Relaxed crystal structures

Pt3In2Se2 (R-3m), relaxed in r2SCAN:
{"group": "R-3m", "cell": {"a": 5.834, "c": 14.225}, "sites": [["Pt", "9d", 0.5, 0, 0.5], ["In", "3a", 0, 0, 0], ["In", "3b", 0, 0, 0.5], ["Se", "6c", 0, 0, 0.2926]]}

Pt3Tl2Se2 (R-3m), relaxed in r2SCAN:
{"group": "R-3m", "cell": {"a": 5.803, "c": 16.284}, "sites": [["Pt", "9d", 0.5, 0, 0.5], ["Tl", "3a", 0, 0, 0], ["Tl", "3b", 0, 0, 0.5], ["Se", "6c", 0, 0, 0.2779]]}

Pt5AsSe3 (Pc), relaxed in r2SCAN:
{"group": "Pc", "cell": {"a": 6.629, "b": 4.647, "c": 11.173, "beta": 102.59}, "sites": [["Pt", "2a", 0, 0.7548, 0], ["Pt", "2a", 0.2312, 0.9007, 0.6779], ["Pt", "2a", 0.7707, 0.5875, 0.3229], ["Pt", "2a", 0.33, 0.4268, 0.0004], ["Pt", "2a", 0.6653, 0.0833, 0.994], ["Se", "2a", 0.0906, 0.8873, 0.3627], ["Se", "2a", 0.9167, 0.6081, 0.6398], ["As", "2a", 0.4868, 0.2919, 0.3582], ["Se", "2a", 0.5158, 0.2019, 0.6437]]}

Pt5SbSe3 (Pc), relaxed in r2SCAN:
{"group": "Pc", "cell": {"a": 6.7, "b": 4.691, "c": 11.409, "beta": 102.43}, "sites": [["Pt", "2a", 0, 0.7497, 0], ["Pt", "2a", 0.2243, 0.9122, 0.6742], ["Pt", "2a", 0.7846, 0.6079, 0.321], ["Pt", "2a", 0.3273, 0.4183, 0.0046], ["Pt", "2a", 0.6736, 0.0969, 0.9987], ["Se", "2a", 0.0972, 0.8963, 0.3671], ["Se", "2a", 0.9222, 0.6015, 0.6423], ["Sb", "2a", 0.4908, 0.2935, 0.3567], ["Se", "2a", 0.5153, 0.2016, 0.6419]]}

Pt4IrSe4 (P21/c), relaxed in r2SCAN:
{"group": "P2_1/c", "cell": {"a": 6.634, "b": 4.608, "c": 11.213, "beta": 101.38}, "sites": [["Ir", "2a", 0, 0, 0], ["Pt", "4e", 0.2218, 0.1624, 0.6734], ["Pt", "4e", 0.3291, 0.6704, 0.0016], ["Se", "4e", 0.0881, 0.1406, 0.3629], ["Se", "4e", 0.4883, 0.5406, 0.3562]]}

Pt5SbSe3 (Pc), relaxed in r2SCAN:
{"group": "Pc", "cell": {"a": 6.637, "b": 4.78, "c": 11.242, "beta": 101.08}, "sites": [["Pt", "2a", 0.998, 0.7265, 0.005], ["Pt", "2a", 0.2236, 0.9236, 0.6729], ["Pt", "2a", 0.765, 0.5771, 0.3264], ["Pt", "2a", 0.3422, 0.4273, 0.0072], ["Pt", "2a", 0.6699, 0.0786, 0.9989], ["Sb", "2a", 0.087, 0.8871, 0.3671], ["Se", "2a", 0.908, 0.6376, 0.6441], ["Se", "2a", 0.4793, 0.274, 0.3593], ["Se", "2a", 0.5209, 0.2035, 0.6503]]}

Pt5SbSe3 (P-1), relaxed in r2SCAN:
{"group": "P-1", "cell": {"a": 6.696, "b": 4.71, "c": 11.372, "alpha": 90.54, "beta": 102.94, "gamma": 89.67}, "sites": [["Pt", "1a", 0, 0, 0], ["Pt", "1g", 0, 0.5, 0.5], ["Pt", "2i", 0.2123, 0.1505, 0.6821], ["Pt", "2i", 0.2271, 0.3492, 0.1707], ["Pt", "2i", 0.3305, 0.6717, 0.0025], ["Pt", "2i", 0.3228, 0.8503, 0.5028], ["Se", "2i", 0.0905, 0.1599, 0.358], ["Se", "2i", 0.0849, 0.359, 0.8658], ["Sb", "2i", 0.494, 0.5514, 0.359], ["Se", "2i", 0.4829, 0.9531, 0.8567]]}

BiPt5Se3 (Pc), relaxed in r2SCAN:
{"group": "Pc", "cell": {"a": 6.733, "b": 4.718, "c": 11.468, "beta": 101.52}, "sites": [["Pt", "2a", 0, 0.7418, 0], ["Pt", "2a", 0.2156, 0.9256, 0.6726], ["Pt", "2a", 0.7924, 0.62, 0.3216], ["Pt", "2a", 0.3255, 0.4075, 0.008], ["Pt", "2a", 0.6775, 0.1013, 0.0034], ["Se", "2a", 0.1001, 0.9008, 0.3696], ["Se", "2a", 0.9223, 0.6026, 0.644], ["Bi", "2a", 0.4916, 0.2913, 0.3556], ["Se", "2a", 0.5116, 0.2086, 0.6425]]}

Pt5AsSe3 (P21), relaxed in r2SCAN:
{"group": "P2_1", "cell": {"a": 6.642, "b": 4.649, "c": 11.161, "beta": 102.76}, "sites": [["Pt", "2a", -0.0025, 0, 0.7518], ["Pt", "2a", 0.2289, 0.1621, 0.4242], ["Pt", "2a", 0.7683, 0.8524, 0.069], ["Pt", "2a", 0.3319, 0.6741, 0.7573], ["Pt", "2a", 0.6667, 0.3281, 0.7505], ["Se", "2a", 0.0939, 0.14, 0.1103], ["Se", "2a", 0.9186, 0.8615, 0.387], ["As", "2a", 0.4906, 0.5514, 0.1062], ["Se", "2a", 0.518, 0.4579, 0.3924]]}

Pd2Pt8As3Se5 (P1), relaxed in r2SCAN:
{"group": "P1", "cell": {"a": 6.617, "b": 4.687, "c": 11.073, "alpha": 90.09, "beta": 102.69, "gamma": 90.29}, "sites": [["Pd", "1a", 0, 0.7548, 0], ["Pd", "1a", -0.0048, 0.2514, 0.5024], ["Pt", "1a", 0.2327, 0.9001, 0.6833], ["Pt", "1a", 0.2309, 0.101, 0.1804], ["Pt", "1a", 0.7655, 0.5896, 0.3233], ["Pt", "1a", 0.7643, 0.3995, 0.8187], ["Pt", "1a", 0.3301, 0.4293, 0.0015], ["Pt", "1a", 0.329, 0.5755, 0.5047], ["Pt", "1a", 0.6667, 0.0798, 0.9948], ["Pt", "1a", 0.6617, 0.9251, 0.4982], ["Se", "1a", 0.0843, 0.8902, 0.3642], ["Se", "1a", 0.0914, 0.1171, 0.8627], ["Se", "1a", 0.9065, 0.6145, 0.641], ["Se", "1a", 0.9167, 0.3908, 0.14], ["As", "1a", 0.4848, 0.2959, 0.3622], ["As", "1a", 0.4903, 0.7042, 0.8579], ["As", "1a", 0.5056, 0.2026, 0.6413], ["Se", "1a", 0.5133, 0.7992, 0.1456]]}

PdPt9Sb2Se6 (P1), relaxed in r2SCAN:
{"group": "P1", "cell": {"a": 6.7, "b": 4.704, "c": 11.38, "alpha": 90.25, "beta": 102.4, "gamma": 89.87}, "sites": [["Pd", "1a", -0.0001, 0.7499, 0], ["Pt", "1a", -0.0011, 0.2503, 0.4997], ["Pt", "1a", 0.2232, 0.9132, 0.6745], ["Pt", "1a", 0.2257, 0.09, 0.1752], ["Pt", "1a", 0.7846, 0.6062, 0.3204], ["Pt", "1a", 0.7831, 0.3854, 0.819], ["Pt", "1a", 0.3278, 0.4205, 0.0048], ["Pt", "1a", 0.3257, 0.5817, 0.5041], ["Pt", "1a", 0.6741, 0.0962, 0.9987], ["Pt", "1a", 0.6732, 0.9027, 0.499], ["Se", "1a", 0.0963, 0.8962, 0.3663], ["Se", "1a", 0.0986, 0.1072, 0.8677], ["Se", "1a", 0.9212, 0.6017, 0.6425], ["Se", "1a", 0.9224, 0.3961, 0.1425], ["Sb", "1a", 0.493, 0.2934, 0.3573], ["Sb", "1a", 0.4919, 0.7057, 0.8566], ["Se", "1a", 0.5116, 0.2021, 0.6412], ["Se", "1a", 0.5155, 0.7999, 0.1416]]}

Pt5SbSe3 (P21), relaxed in r2SCAN:
{"group": "P2_1", "cell": {"a": 6.734, "b": 4.686, "c": 11.369, "beta": 102.82}, "sites": [["Pt", "2a", 0.9922, 0, 0.7472], ["Pt", "2a", 0.2319, 0.1656, 0.4263], ["Pt", "2a", 0.7893, 0.8608, 0.0732], ["Pt", "2a", 0.3189, 0.6579, 0.7489], ["Pt", "2a", 0.6657, 0.3351, 0.7438], ["Se", "2a", 0.1022, 0.1495, 0.1156], ["Se", "2a", 0.9297, 0.8552, 0.3917], ["Sb", "2a", 0.4954, 0.5482, 0.1075], ["Se", "2a", 0.5203, 0.4564, 0.3937]]}

Pt9AuAs2Se6 (P1), relaxed in PBEsol:
{"group": "P1", "cell": {"a": 6.594, "b": 4.645, "c": 11.089, "alpha": 90.26, "beta": 102.06, "gamma": 90.03}, "sites": [["Au", "1a", -0.0007, 0.7538, 0.0002], ["Pt", "1a", -0.0003, 0.2452, 0.5003], ["Pt", "1a", 0.2278, 0.9056, 0.6769], ["Pt", "1a", 0.2337, 0.095, 0.1799], ["Pt", "1a", 0.7746, 0.5848, 0.3233], ["Pt", "1a", 0.7698, 0.4102, 0.8203], ["Pt", "1a", 0.333, 0.4246, 0.0007], ["Pt", "1a", 0.33, 0.5744, 0.5001], ["Pt", "1a", 0.6638, 0.0853, 0.994], ["Pt", "1a", 0.6653, 0.9138, 0.4948], ["Se", "1a", 0.092, 0.8866, 0.3629], ["Se", "1a", 0.0933, 0.1235, 0.8587], ["Se", "1a", 0.9143, 0.6091, 0.6395], ["Se", "1a", 0.9159, 0.3796, 0.1443], ["As", "1a", 0.49, 0.2883, 0.3587], ["As", "1a", 0.4849, 0.7105, 0.8561], ["Se", "1a", 0.5125, 0.2052, 0.6418], ["Se", "1a", 0.519, 0.7945, 0.1444]]}

Pd4Pt16As5Se11 (P1), relaxed in r2SCAN:
{"group": "P1", "cell": {"a": 6.62, "b": 9.35, "c": 11.103, "alpha": 90.06, "beta": 102.55, "gamma": 90.13}, "sites": [["Pd", "1a", 0, 0.3774, 0], ["Pd", "1a", 0.0002, 0.8774, -0.0003], ["Pd", "1a", 1.0001, 0.1234, 0.5009], ["Pd", "1a", 0.996, 0.6249, 0.501], ["Pt", "1a", 0.2301, 0.4495, 0.6802], ["Pt", "1a", 0.2349, 0.9511, 0.6813], ["Pt", "1a", 0.2326, 0.0506, 0.1807], ["Pt", "1a", 0.2314, 0.5502, 0.178], ["Pt", "1a", 0.7692, 0.2959, 0.322], ["Pt", "1a", 0.7678, 0.793, 0.3224], ["Pt", "1a", 0.7652, 0.2013, 0.8173], ["Pt", "1a", 0.7702, 0.7046, 0.8223], ["Pt", "1a", 0.3287, 0.2132, 0.0007], ["Pt", "1a", 0.3318, 0.7154, 0.0001], ["Pt", "1a", 0.3301, 0.2871, 0.5021], ["Pt", "1a", 0.3296, 0.7871, 0.5021], ["Pt", "1a", 0.6664, 0.0416, 0.994], ["Pt", "1a", 0.6663, 0.54, 0.9939], ["Pt", "1a", 0.663, 0.4597, 0.4938], ["Pt", "1a", 0.6654, 0.9616, 0.4977], ["Se", "1a", 0.0862, 0.4456, 0.3622], ["Se", "1a", 0.0902, 0.9416, 0.3637], ["Se", "1a", 0.0905, 0.0581, 0.8617], ["Se", "1a", 0.0922, 0.5586, 0.8628], ["Se", "1a", 0.9124, 0.3058, 0.6392], ["Se", "1a", 0.9114, 0.8074, 0.6415], ["Se", "1a", 0.9174, 0.1952, 0.141], ["Se", "1a", 0.9162, 0.6943, 0.1387], ["As", "1a", 0.49, 0.1473, 0.3621], ["As", "1a", 0.4851, 0.6465, 0.3583], ["As", "1a", 0.4888, 0.351, 0.8581], ["As", "1a", 0.4909, 0.8557, 0.8576], ["As", "1a", 0.5083, 0.1017, 0.64], ["Se", "1a", 0.5121, 0.6008, 0.6438], ["Se", "1a", 0.5131, 0.3986, 0.1432], ["Se", "1a", 0.5153, 0.9, 0.1446]]}
